Relaxed structures from a DFT study of AlMe3 adsorbed on bare Rh(111)

They can include metastable forms and reference structures, such as a clean host or a free molecule. Learned potentials proposed many of the starting structures, and made any amorphous part.

A slab (AlC3H9Rh64), relaxed in r2SCAN+rVV10 with the first 32 atoms held:
77
Lattice="10.7142 0 0 -5.3571 9.2788 0 0 0 27" pbc="T T F"
Rh 0 1.546 5
Rh 2.679 1.546 5
Rh 5.357 1.546 5
Rh 8.036 1.546 5
Rh -1.339 3.866 5
Rh 1.339 3.866 5
Rh 4.018 3.866 5
Rh 6.696 3.866 5
Rh -2.679 6.186 5
Rh 0 6.186 5
Rh 2.679 6.186 5
Rh 5.357 6.186 5
Rh -4.018 8.506 5
Rh -1.339 8.506 5
Rh 1.339 8.506 5
Rh 4.018 8.506 5
Rh 1.339 0.773 7.187
Rh 4.018 0.773 7.187
Rh 6.696 0.773 7.187
Rh 9.375 0.773 7.187
Rh 0 3.093 7.187
Rh 2.679 3.093 7.187
Rh 5.357 3.093 7.187
Rh 8.036 3.093 7.187
Rh -1.339 5.413 7.187
Rh 1.339 5.413 7.187
Rh 4.018 5.413 7.187
Rh 6.696 5.413 7.187
Rh -2.679 7.732 7.187
Rh 0 7.732 7.187
Rh 2.679 7.732 7.187
Rh 5.357 7.732 7.187
Rh -1.344 2.33 9.339
Rh 1.333 2.327 9.34
Rh 4.013 2.319 9.332
Rh 6.693 2.325 9.338
Rh 2.669 4.644 9.326
Rh 5.358 4.642 9.326
Rh -0.014 4.657 9.35
Rh 4.014 6.958 9.334
Rh -2.687 9.268 9.321
Rh 0 9.269 9.323
Rh 2.668 9.273 9.336
Rh 5.359 9.273 9.337
Rh -2.672 4.657 9.353
Rh -4.001 6.955 9.357
Rh -1.345 6.958 9.382
Rh 1.314 6.954 9.356
Rh -0.009 1.544 11.49
Rh 2.676 1.546 11.485
Rh 5.343 1.547 11.491
Rh 8.029 1.54 11.492
Rh -1.347 3.84 11.48
Rh 1.339 3.841 11.482
Rh 6.68 3.847 11.478
Rh 4.011 3.864 11.477
Rh 2.692 6.198 11.476
Rh 5.327 6.196 11.475
Rh -4.038 8.526 11.492
Rh 1.334 8.521 11.488
Rh 4.005 8.513 11.489
Rh -1.352 8.562 11.488
Rh -2.74 6.158 11.692
Rh 0.05 6.152 11.695
Al -1.341 7.127 13.482
H 1.017 4.793 13.694
H 6.971 4.847 13.693
C 0.471 5.743 13.765
C -3.171 5.781 13.768
H 1.144 6.479 14.212
H 6.89 6.534 14.215
H -2.4 5.512 14.512
H -0.308 5.499 14.509
C -1.324 8.088 15.179
H -2.197 8.743 15.247
H -0.438 8.725 15.238
H -1.327 7.431 16.053

A slab (AlC3H9Rh64), relaxed in r2SCAN+rVV10 with the first 32 atoms held:
77
Lattice="10.7142 0 0 -5.3571 9.2788 0 0 0 27" pbc="T T F"
Rh 0 1.546 5
Rh 2.679 1.546 5
Rh 5.357 1.546 5
Rh 8.036 1.546 5
Rh -1.339 3.866 5
Rh 1.339 3.866 5
Rh 4.018 3.866 5
Rh 6.696 3.866 5
Rh -2.679 6.186 5
Rh 0 6.186 5
Rh 2.679 6.186 5
Rh 5.357 6.186 5
Rh -4.018 8.506 5
Rh -1.339 8.506 5
Rh 1.339 8.506 5
Rh 4.018 8.506 5
Rh 1.339 0.773 7.187
Rh 4.018 0.773 7.187
Rh 6.696 0.773 7.187
Rh 9.375 0.773 7.187
Rh 0 3.093 7.187
Rh 2.679 3.093 7.187
Rh 5.357 3.093 7.187
Rh 8.036 3.093 7.187
Rh -1.339 5.413 7.187
Rh 1.339 5.413 7.187
Rh 4.018 5.413 7.187
Rh 6.696 5.413 7.187
Rh -2.679 7.732 7.187
Rh 0 7.732 7.187
Rh 2.679 7.732 7.187
Rh 5.357 7.732 7.187
Rh 2.674 0.005 9.338
Rh 1.33 2.323 9.337
Rh 4.02 2.322 9.338
Rh 6.699 2.312 9.329
Rh 9.368 2.313 9.33
Rh 2.675 4.64 9.311
Rh 8.03 4.644 9.329
Rh 0.001 4.653 9.336
Rh 5.347 4.653 9.335
Rh -1.335 6.965 9.332
Rh 6.684 6.967 9.333
Rh 0.004 9.278 9.345
Rh 5.342 9.277 9.347
Rh 1.344 6.982 9.361
Rh 4.006 6.983 9.36
Rh 2.673 9.27 9.381
Rh 0.002 1.571 11.477
Rh 2.668 1.563 11.488
Rh 5.336 1.576 11.481
Rh 8.023 1.585 11.48
Rh -1.348 3.88 11.486
Rh 1.337 3.881 11.488
Rh 4.003 3.883 11.484
Rh 6.688 3.879 11.481
Rh -2.685 6.184 11.484
Rh -0.019 6.184 11.492
Rh 2.674 6.161 11.485
Rh 5.362 6.182 11.497
Rh -4.007 8.506 11.479
Rh -1.37 8.506 11.478
Rh 1.281 8.538 11.709
Rh 4.054 8.533 11.702
Al 2.664 7.569 13.506
H -0.34 0.63 13.686
H 5.662 0.63 13.696
C 0.836 8.949 13.768
C 4.471 8.958 13.769
H 0.144 8.221 14.198
H 5.148 8.229 14.221
H 1.605 9.173 14.53
H 3.693 9.209 14.513
C 2.667 6.618 15.206
H 1.788 5.972 15.274
H 3.546 5.971 15.27
H 2.669 7.278 16.078

A slab (AlC3H9Rh64), relaxed in r2SCAN+rVV10 with the first 32 atoms held:
77
Lattice="10.7142 0 0 -5.3571 9.2788 0 0 0 27" pbc="T T F"
Rh 0 1.546 5
Rh 2.679 1.546 5
Rh 5.357 1.546 5
Rh 8.036 1.546 5
Rh -1.339 3.866 5
Rh 1.339 3.866 5
Rh 4.018 3.866 5
Rh 6.696 3.866 5
Rh -2.679 6.186 5
Rh 0 6.186 5
Rh 2.679 6.186 5
Rh 5.357 6.186 5
Rh -4.018 8.506 5
Rh -1.339 8.506 5
Rh 1.339 8.506 5
Rh 4.018 8.506 5
Rh 1.339 0.773 7.187
Rh 4.018 0.773 7.187
Rh 6.696 0.773 7.187
Rh 9.375 0.773 7.187
Rh 0 3.093 7.187
Rh 2.679 3.093 7.187
Rh 5.357 3.093 7.187
Rh 8.036 3.093 7.187
Rh -1.339 5.413 7.187
Rh 1.339 5.413 7.187
Rh 4.018 5.413 7.187
Rh 6.696 5.413 7.187
Rh -2.679 7.732 7.187
Rh 0 7.732 7.187
Rh 2.679 7.732 7.187
Rh 5.357 7.732 7.187
Rh 2.676 0.003 9.311
Rh 1.328 2.312 9.335
Rh 4.01 2.326 9.337
Rh 6.69 2.321 9.338
Rh 9.372 2.313 9.332
Rh -0.007 4.641 9.329
Rh 2.68 4.649 9.331
Rh 8.023 4.646 9.332
Rh 5.351 4.653 9.346
Rh -1.357 6.961 9.335
Rh 1.348 6.961 9.329
Rh -0.001 9.276 9.338
Rh 2.681 9.276 9.344
Rh 4.023 6.968 9.381
Rh 6.669 6.957 9.36
Rh 5.339 9.263 9.361
Rh 2.664 1.541 11.488
Rh 5.337 1.547 11.488
Rh -0.009 1.564 11.492
Rh 8.02 1.573 11.478
Rh -1.341 3.872 11.483
Rh 1.323 3.867 11.486
Rh 3.998 3.851 11.477
Rh 6.701 3.857 11.479
Rh -2.673 6.183 11.497
Rh -0.016 6.186 11.481
Rh 2.638 6.178 11.48
Rh -3.999 8.522 11.485
Rh -1.362 8.51 11.484
Rh 1.303 8.509 11.481
Rh 5.35 6.14 11.702
Rh 3.96 8.539 11.709
Al 5.493 7.826 13.506
H 4.603 4.628 13.688
H 2.28 8.707 13.693
C 5.182 5.559 13.764
C 3.376 8.713 13.767
H 9.027 0.392 14.206
H 6.152 5.309 14.202
H 4.604 6.119 14.521
H 3.556 7.926 14.521
C -4.403 8.293 15.212
H 1.112 0.094 15.267
H -3.422 7.819 15.293
H 5.717 7.993 16.079

A slab (AlC3H9Rh64), relaxed in rev-vdW-DF2 with the first 32 atoms held:
77
Lattice="10.7806 0 0 -5.3903 9.3363 0 0 0 27.1674" pbc="T T F"
Rh 0 1.556 5.031
Rh 2.696 1.556 5.031
Rh 5.39 1.556 5.031
Rh 8.086 1.556 5.031
Rh -1.347 3.89 5.031
Rh 1.347 3.89 5.031
Rh 4.043 3.89 5.031
Rh 6.737 3.89 5.031
Rh -2.696 6.224 5.031
Rh 0 6.224 5.031
Rh 2.696 6.224 5.031
Rh 5.39 6.224 5.031
Rh -4.043 8.559 5.031
Rh -1.347 8.559 5.031
Rh 1.347 8.559 5.031
Rh 4.043 8.559 5.031
Rh 1.347 0.778 7.232
Rh 4.043 0.778 7.232
Rh 6.737 0.778 7.232
Rh 9.433 0.778 7.232
Rh 0 3.112 7.232
Rh 2.696 3.112 7.232
Rh 5.39 3.112 7.232
Rh 8.086 3.112 7.232
Rh -1.347 5.447 7.232
Rh 1.347 5.447 7.232
Rh 4.043 5.447 7.232
Rh 6.738 5.447 7.232
Rh -2.696 7.78 7.232
Rh 0 7.78 7.232
Rh 2.696 7.78 7.232
Rh 5.39 7.78 7.232
Rh -1.354 2.344 9.399
Rh 1.34 2.341 9.399
Rh 4.037 2.334 9.392
Rh 6.734 2.34 9.397
Rh -2.691 4.686 9.414
Rh -0.015 4.687 9.411
Rh 2.685 4.673 9.386
Rh 5.39 4.671 9.386
Rh -4.026 6.998 9.418
Rh -1.354 6.999 9.443
Rh 1.321 6.998 9.417
Rh 4.038 7.003 9.393
Rh -2.705 9.328 9.381
Rh -0.001 9.328 9.383
Rh 2.684 9.332 9.396
Rh 5.39 9.331 9.397
Rh 4.036 3.888 11.549
Rh 6.72 3.872 11.549
Rh 2.709 6.237 11.546
Rh 5.359 6.235 11.546
Rh -0.009 1.553 11.562
Rh 2.69 1.557 11.557
Rh 5.378 1.558 11.563
Rh 8.079 1.55 11.564
Rh -1.355 3.866 11.553
Rh 1.348 3.866 11.553
Rh -4.062 8.578 11.565
Rh -1.36 8.618 11.555
Rh 1.341 8.573 11.561
Rh 4.03 8.566 11.561
Rh -2.757 6.197 11.764
Rh 0.05 6.19 11.767
Al -1.348 7.2 13.558
H 1.075 4.824 13.761
H 6.958 4.898 13.766
C -3.194 5.805 13.847
C 0.479 5.754 13.84
H 1.118 6.513 14.317
H 6.973 6.585 14.324
H -2.405 5.485 14.56
H -0.322 5.462 14.551
C -1.325 8.095 15.302
H -0.425 8.723 15.384
H -2.199 8.758 15.389
H -1.337 7.394 16.151

A slab (AlC3H9Rh64), relaxed in vdW-DF2 with the first 32 atoms held:
77
Lattice="11.1738 0 0 -5.5869 9.6768 0 0 0 28.1583" pbc="T T F"
Rh 0 1.612 5.215
Rh 2.794 1.612 5.215
Rh 5.587 1.612 5.215
Rh 8.381 1.612 5.215
Rh -1.396 4.032 5.215
Rh 1.396 4.032 5.215
Rh 4.19 4.032 5.215
Rh 6.983 4.032 5.215
Rh -2.794 6.451 5.215
Rh 0 6.451 5.215
Rh 2.794 6.451 5.215
Rh 5.587 6.451 5.215
Rh -4.19 8.871 5.215
Rh -1.396 8.871 5.215
Rh 1.396 8.871 5.215
Rh 4.19 8.871 5.215
Rh 1.396 0.806 7.495
Rh 4.19 0.806 7.495
Rh 6.983 0.806 7.495
Rh 9.777 0.806 7.495
Rh 0 3.226 7.495
Rh 2.794 3.226 7.495
Rh 5.587 3.226 7.495
Rh 8.381 3.226 7.495
Rh -1.396 5.645 7.495
Rh 1.396 5.645 7.495
Rh 4.19 5.645 7.495
Rh 6.983 5.645 7.495
Rh -2.794 8.064 7.495
Rh 0 8.064 7.495
Rh 2.794 8.064 7.495
Rh 5.587 8.064 7.495
Rh -1.403 2.434 9.741
Rh 1.387 2.426 9.736
Rh 4.184 2.416 9.728
Rh 6.982 2.425 9.736
Rh 2.782 4.845 9.722
Rh 5.59 4.843 9.722
Rh 4.186 7.259 9.733
Rh -2.804 9.663 9.715
Rh 0.001 9.664 9.718
Rh 2.782 9.669 9.736
Rh 5.588 9.668 9.737
Rh -2.784 4.864 9.758
Rh -0.018 4.865 9.755
Rh -4.163 7.249 9.764
Rh 1.36 7.249 9.764
Rh -1.403 7.252 9.79
Rh -0.009 1.608 11.982
Rh 2.789 1.612 11.976
Rh 5.573 1.612 11.984
Rh 8.375 1.604 11.986
Rh -1.404 4.02 11.977
Rh 1.398 4.002 11.964
Rh 4.184 4.026 11.963
Rh 6.967 4.01 11.959
Rh 2.807 6.463 11.962
Rh 5.558 6.462 11.962
Rh -4.208 8.885 11.985
Rh -1.41 8.931 11.976
Rh 1.389 8.879 11.981
Rh 4.177 8.879 11.98
Rh -2.871 6.411 12.335
Rh 0.067 6.4 12.344
Al -1.4 7.598 14.019
H 1.3 5.087 14.331
H 7.064 5.147 14.334
C 0.579 5.904 14.421
C -3.379 5.954 14.426
H 1.07 6.732 14.933
H -3.863 6.79 14.934
H -0.248 5.52 15.024
H -2.561 5.561 15.035
C -1.381 8.251 15.877
H -0.492 8.865 16.044
H -2.258 8.879 16.058
H -1.382 7.443 16.614
